Relaxed surfaces of CdSiGa2Al2Sb6 (I-42d)

Miller indices refer to the conventional cell with roughly a = 6.2 Å, c = 36.4 Å. A slab's termination, or an adsorbate's site, needn't be the most stable one. Unless it was free, the lattice is the bulk crystal's, which may come from another functional.

A (110) slab (12 Al, 6 Cd, 12 Ga, 36 Sb and 6 Si atoms), relaxed in r2SCAN+rVV10:
72
Lattice="8.7462 0 0 -4.3731 18.2915 0 0 0 25.5111" pbc="T T F"
Sb -2.206 10.802 6.638
Sb 2.225 4.46 6.98
Sb -2.377 16.6 7.03
Sb 6.523 4.589 7.131
Sb 2.381 16.6 7.06
Sb 2.233 10.446 7.237
Ga -0.053 11.777 7.73
Cd -0.006 17.853 7.739
Al 4.464 11.882 7.835
Al 0.079 5.729 7.884
Ga 4.295 5.806 7.854
Si 4.381 17.909 7.864
Cd -2.198 9.493 9.147
Sb -0.011 1.688 9.311
Al 2.201 3.226 9.369
Ga 6.506 3.159 9.379
Sb -0.02 13.76 9.445
Ga -2.157 15.337 9.373
Al 2.18 15.293 9.392
Sb 0.033 7.802 9.527
Si 2.199 9.23 9.528
Sb 4.345 1.63 9.573
Sb 4.348 7.782 9.571
Sb 4.417 13.82 9.65
Cd 0.003 0.055 11.608
Sb 6.608 4.646 11.579
Sb 2.126 4.716 11.622
Sb 2.178 10.78 11.628
Sb -2.069 16.823 11.591
Sb 2.068 16.835 11.589
Si 4.371 0.108 11.692
Al 4.403 6.165 11.717
Ga -0.045 6.258 11.701
Sb -2.192 10.758 11.69
Al -0.011 12.316 11.712
Ga 4.375 12.262 11.792
Ga 2.189 3.116 13.719
Sb 4.368 1.612 13.821
Al 6.549 3.17 13.799
Si -2.189 9.253 13.819
Al -2.156 15.311 13.794
Ga 2.142 15.404 13.81
Sb -0.008 1.634 13.883
Sb -0.118 7.689 13.922
Sb 4.491 7.677 13.92
Cd 2.189 9.201 13.903
Sb 0.048 13.792 13.932
Sb 4.312 13.862 13.889
Sb 2.231 4.674 15.861
Sb -2.214 10.775 15.938
Sb -2.212 16.928 15.941
Si 0.013 0.084 15.983
Sb 2.22 16.947 15.984
Sb 6.539 4.614 16.066
Al -0.007 6.147 16.12
Ga 4.403 6.191 16.138
Ga -0.053 12.305 16.132
Al 4.387 12.372 16.142
Sb 2.175 10.834 16.2
Cd 4.361 0.347 16.364
Si 2.195 8.763 17.647
Al 2.265 14.875 17.627
Al 2.277 2.736 17.676
Ga -2.265 14.952 17.657
Ga 6.507 2.632 17.781
Cd 6.553 8.707 17.772
Sb 0.046 1.3 18.274
Sb -0.036 13.734 18.38
Sb 0.195 7.454 18.451
Sb 4.183 7.454 18.481
Sb 4.412 13.606 18.531
Sb 4.354 1.656 18.873

A (106) slab (20 Al, 10 Cd, 20 Ga, 60 Sb and 10 Si atoms), relaxed in r2SCAN+rVV10:
120
Lattice="6.1845 0 0 0 52.1079 0 0 0 23.2058" pbc="T T F"
Sb 4.869 6.654 6.63
Sb 4.433 50.133 6.651
Sb 4.499 2.285 6.808
Sb 4.864 19.543 6.904
Sb 4.404 36.873 6.939
Sb 4.382 45.369 6.922
Sb 4.65 41.112 6.999
Sb 4.594 10.77 7.074
Sb 4.449 15.156 7.107
Sb 4.366 32.195 7.218
Sb 4.585 27.94 7.292
Cd 5.742 47.77 7.319
Sb 4.554 23.599 7.365
Al 5.787 0.064 7.556
Ga 5.806 4.394 7.628
Cd 5.77 34.576 7.676
Ga 5.845 43.325 7.734
Si 5.876 8.664 7.773
Ga 5.807 38.888 7.758
Al 5.818 13.017 7.878
Al 5.827 17.281 7.894
Al 5.854 30.167 8.02
Si 5.886 21.544 8.062
Ga 5.844 25.807 8.091
Ga 3.292 49.852 9.016
Cd 3.401 6.454 9.074
Sb 1.708 47.695 9.093
Al 3.234 2.103 9.165
Si 3.187 45.55 9.186
Sb 1.701 52.009 9.203
Sb 1.647 4.273 9.304
Al 3.22 41.085 9.252
Sb 1.768 43.365 9.263
Sb 1.643 8.627 9.4
Ga 3.179 10.789 9.369
Cd 3.421 19.438 9.377
Sb 1.726 34.57 9.442
Al 3.301 36.776 9.358
Sb 1.632 38.92 9.429
Sb 1.716 12.97 9.498
Ga 3.255 15.141 9.507
Si 3.214 32.438 9.505
Sb 1.653 17.255 9.61
Ga 3.257 28.062 9.602
Sb 1.769 30.265 9.582
Sb 1.63 21.573 9.703
Al 3.185 23.762 9.719
Sb 1.654 25.933 9.741
Sb 4.653 45.637 11.34
Al 0.12 47.754 11.256
Sb 4.725 49.948 11.288
Ga 0.103 52.089 11.304
Sb 4.801 2.178 11.389
Si 0.182 4.261 11.448
Cd 0.032 43.338 11.438
Sb 4.813 6.36 11.509
Sb 4.651 41.059 11.533
Al 0.1 8.587 11.585
Sb 4.654 10.732 11.603
Al 0.1 12.877 11.621
Ga 0.136 34.605 11.576
Sb 4.802 36.786 11.603
Ga 0.136 38.968 11.629
Sb 4.813 15.104 11.696
Sb 4.651 32.514 11.673
Si 0.182 17.203 11.758
Sb 4.801 19.287 11.817
Cd 0.032 30.234 11.768
Ga 0.103 21.484 11.902
Sb 4.725 23.624 11.917
Sb 4.653 27.936 11.866
Al 0.12 25.818 11.95
Sb 1.654 47.639 13.465
Al 3.185 49.81 13.486
Sb 1.63 52 13.503
Sb 1.653 4.21 13.596
Sb 1.769 43.307 13.624
Ga 3.257 45.51 13.604
Ga 3.255 6.323 13.699
Sb 1.716 8.495 13.708
Si 3.214 41.134 13.701
Cd 3.421 2.026 13.829
Ga 3.179 10.676 13.837
Sb 1.643 12.837 13.806
Sb 1.632 34.652 13.776
Al 3.301 36.796 13.848
Sb 1.726 39.003 13.764
Sb 1.647 17.191 13.901
Sb 1.768 30.207 13.943
Al 3.234 19.362 14.041
Sb 1.701 21.563 14.003
Si 3.187 28.023 14.019
Al 3.22 32.488 13.954
Cd 3.401 15.01 14.132
Sb 1.708 25.878 14.113
Ga 3.292 23.72 14.19
Ga 5.844 47.766 15.115
Si 5.886 52.028 15.144
Al 5.854 43.405 15.186
Al 5.827 4.184 15.312
Al 5.818 8.447 15.328
Si 5.876 12.801 15.433
Ga 5.807 34.685 15.447
Ga 5.845 30.247 15.472
Cd 5.77 38.996 15.53
Ga 5.806 17.07 15.578
Al 5.787 21.4 15.65
Sb 4.554 49.974 15.841
Cd 5.742 25.803 15.887
Sb 4.585 45.633 15.914
Sb 4.366 41.377 15.988
Sb 4.449 6.309 16.099
Sb 4.594 10.695 16.131
Sb 4.65 32.461 16.207
Sb 4.864 1.922 16.302
Sb 4.382 28.203 16.284
Sb 4.404 36.699 16.267
Sb 4.499 19.179 16.398
Sb 4.869 14.81 16.576
Sb 4.433 23.439 16.555

A (105) slab (12 Al, 6 Cd, 12 Ga, 36 Sb and 6 Si atoms), relaxed in r2SCAN+rVV10 with the first 28 atoms held:
72
Lattice="6.1845 0 0 -3.0922 23.9505 0 0 0 28.3209" pbc="T T F"
Sb 1.491 6.218 11.433
Cd 3.092 3.989 11.685
Sb 1.461 1.779 11.913
Ga 0 23.656 12.113
Sb -1.454 21.452 12.275
Ga 0 19.249 12.437
Sb -1.631 17.176 12.637
Cd 0 14.966 12.865
Sb -1.601 12.736 13.117
Al 0 10.593 13.218
Sb 4.638 8.419 13.526
Ga 0 6.276 13.618
Sb 4.694 4.112 13.924
Si 0 1.992 14.046
Sb 1.631 23.804 14.19
Al 3.092 21.57 14.399
Sb 1.454 19.456 14.637
Al 3.092 17.342 14.874
Sb 1.631 15.108 15.083
Si 3.092 12.969 15.227
Sb 1.601 10.85 15.349
Sb 1.546 6.542 15.747
Ga 3.092 8.686 15.655
Al 3.092 4.369 16.055
Sb 1.491 2.225 16.156
Cd 0 23.947 16.408
Sb -1.631 21.737 16.636
Ga 0 19.663 16.836
Sb 1.494 1.582 7.386
Sb 1.812 6.196 7.448
Sb -1.897 21.275 7.625
Ga 2.711 3.817 8.067
Sb -1.894 16.655 8.21
Ga -0.473 23.343 8.269
Cd -0.502 19.059 8.528
Sb 4.485 12.398 8.552
Sb 4.428 7.962 8.919
Al -0.434 14.653 9.125
Si 0.037 6.085 9.314
Ga -0.456 10.264 9.402
Sb 4.872 3.863 9.499
Al 0.052 1.586 9.628
Al 3.191 21.291 10.044
Sb 1.527 23.424 9.956
Sb 1.623 19.11 10.33
Si 3.108 16.986 10.462
Sb 1.679 14.829 10.668
Ga 3.158 12.629 10.851
Sb 1.585 10.481 11.055
Al 3.145 8.3 11.279
Sb -1.387 17.398 16.963
Ga 0.082 15.181 17.247
Sb -1.564 13.062 17.338
Sb 4.603 8.811 17.813
Cd 0.306 10.929 17.84
Al 0.043 6.662 18.004
Sb 4.659 4.485 18.198
Ga 0.049 2.35 18.403
Al 2.783 17.203 18.636
Sb 4.724 0.129 18.653
Si 3.103 21.928 18.768
Sb 1.743 19.683 18.899
Al 2.569 13.15 19.021
Si 2.433 8.997 19.17
Sb 1.247 15.378 19.685
Ga 2.636 4.798 19.787
Al 2.592 0.439 20.159
Sb 1.344 6.988 20.364
Sb 1.649 11.11 20.369
Cd -0.105 20.679 20.573
Sb 1.362 2.689 20.701
Sb -2.07 22.407 21.124

A (107) slab (12 Al, 6 Cd, 12 Ga, 36 Sb and 6 Si atoms), relaxed in r2SCAN+rVV10 with the first 26 atoms held:
72
Lattice="6.1845 0 0 -3.0922 28.3393 0 0 0 26.1219" pbc="T T F"
Sb 1.601 10.875 10.948
Si 3.092 12.985 11.182
Sb 1.631 15.118 11.396
Al 3.092 17.356 11.563
Sb 1.454 19.48 11.681
Al 3.092 21.604 11.799
Sb 1.631 23.841 11.966
Si 3.092 25.974 12.18
Sb 1.601 28.084 12.413
Ga 0 1.93 12.471
Sb 4.638 4.059 12.738
Al 0 6.253 12.797
Sb 4.583 8.384 13.054
Cd 0 10.624 13.178
Sb 4.553 12.841 13.32
Ga 0 14.918 13.469
Sb -1.454 17.118 13.677
Ga 0 19.317 13.884
Sb -1.631 21.395 14.033
Cd 0 23.612 14.176
Sb -1.601 25.852 14.299
Sb 1.546 1.838 14.615
Al 0 27.983 14.557
Ga 3.092 3.967 14.882
Sb 1.601 6.152 14.94
Si 3.092 8.262 15.174
Sb 1.442 19.936 7.173
Sb 1.275 24.268 7.418
Sb 4.723 0.316 7.533
Al 2.684 22.098 8.073
Sb 4.461 4.375 8.186
Si 2.121 17.721 8.276
Al 2.629 26.328 8.355
Sb 4.46 8.729 8.488
Si 5.782 2.257 8.729
Sb 4.183 12.999 8.824
Ga -0.445 6.528 9.058
Sb -1.691 17.605 9.245
Al -0.493 10.901 9.373
Ga -0.007 19.639 9.431
Cd -0.345 15.124 9.466
Sb -1.436 21.86 9.721
Ga 0.08 24.04 9.81
Cd 0.197 28.332 10.012
Sb -1.558 26.141 10.072
Sb 1.551 2.174 10.332
Al 3.096 4.355 10.549
Sb 1.586 6.546 10.669
Ga 3.147 8.707 10.817
Sb 1.663 10.419 15.371
Al 3.121 12.676 15.605
Sb 1.527 14.833 15.648
Al 3.203 16.958 15.905
Sb 1.623 19.149 16.004
Si 3.121 21.265 16.213
Sb 1.689 23.425 16.367
Ga 3.202 25.579 16.555
Sb 1.732 27.76 16.632
Al 0.098 1.684 16.834
Cd -0.493 6.038 16.85
Ga -0.459 10.325 16.887
Sb 4.309 3.482 17.198
Ga -0.478 14.739 17.322
Sb 4.195 8.25 17.503
Sb 4.552 12.45 17.847
Cd -0.496 18.998 17.8
Al -0.41 23.445 17.935
Ga -0.333 27.881 18.194
Sb 4.292 16.659 18.313
Sb -1.89 21.323 18.503
Sb 2.14 2.057 18.674
Sb -1.601 25.656 18.827

A (112) slab (12 Al, 6 Cd, 12 Ga, 36 Sb and 6 Si atoms), relaxed in r2SCAN+rVV10 with the first 24 atoms held:
72
Lattice="8.7462 0 0 0 18.8069 0 0 0 26.1816" pbc="T T F"
Sb 4.394 1.013 11.443
Sb 2.165 10.416 11.443
Sb 8.725 0.966 11.636
Sb 6.581 10.37 11.636
Ga 2.187 2.404 11.878
Al 6.56 2.518 11.905
Ga 4.373 11.808 11.878
Al 0 11.922 11.905
Sb 4.472 6.894 12.93
Sb 2.087 16.297 12.93
Sb 8.647 6.884 12.971
Sb 6.659 16.287 12.971
Cd 2.187 8.387 13.308
Si 6.56 8.387 13.308
Si 0 17.79 13.308
Cd 4.373 17.79 13.308
Sb 2.252 3.446 14.308
Sb 4.308 12.849 14.308
Sb 6.494 3.415 14.435
Sb 0.065 12.819 14.435
Al 0 4.852 14.711
Ga 4.373 4.965 14.738
Al 6.56 14.255 14.711
Ga 2.187 14.369 14.738
Sb 0.008 2.077 6.847
Sb 6.551 11.48 6.847
Sb 4.354 1.765 7.21
Sb 2.205 11.168 7.21
Al 2.119 2.936 8.136
Ga 6.615 2.892 8.057
Al 4.441 12.34 8.136
Ga 8.691 12.295 8.057
Sb 4.195 7.83 8.464
Sb 0.141 7.873 8.493
Sb 2.365 17.234 8.464
Sb 6.419 17.276 8.493
Cd 0.049 0.076 8.886
Cd 6.51 9.48 8.886
Si 2.188 9.351 9.076
Si 4.372 18.755 9.076
Sb 6.596 4.524 10.123
Sb 8.71 13.927 10.123
Sb 2.129 4.512 10.269
Sb 4.431 13.915 10.269
Al 4.369 6.015 10.383
Ga 8.726 6.1 10.408
Al 2.19 15.418 10.383
Ga 6.58 15.503 10.408
Sb 0.011 0.074 15.679
Sb 6.549 9.477 15.679
Sb 2.194 9.267 15.938
Sb 4.366 18.671 15.938
Ga 6.506 1.422 16.188
Al 2.24 1.491 16.188
Ga 0.054 10.825 16.188
Al 4.32 10.895 16.188
Sb 0.176 5.881 17.211
Cd 6.54 7.202 17.198
Sb 6.383 15.284 17.211
Cd 0.02 16.606 17.198
Sb 4.168 5.869 17.263
Sb 2.391 15.273 17.263
Si 2.174 7.434 17.8
Si 4.386 16.837 17.8
Al 4.289 3.45 18.321
Al 2.271 12.854 18.321
Ga 0.067 3.532 18.364
Ga 6.493 12.935 18.364
Sb 6.589 2.174 18.75
Sb 8.717 11.577 18.75
Sb 2.137 1.999 18.837
Sb 4.423 11.402 18.837
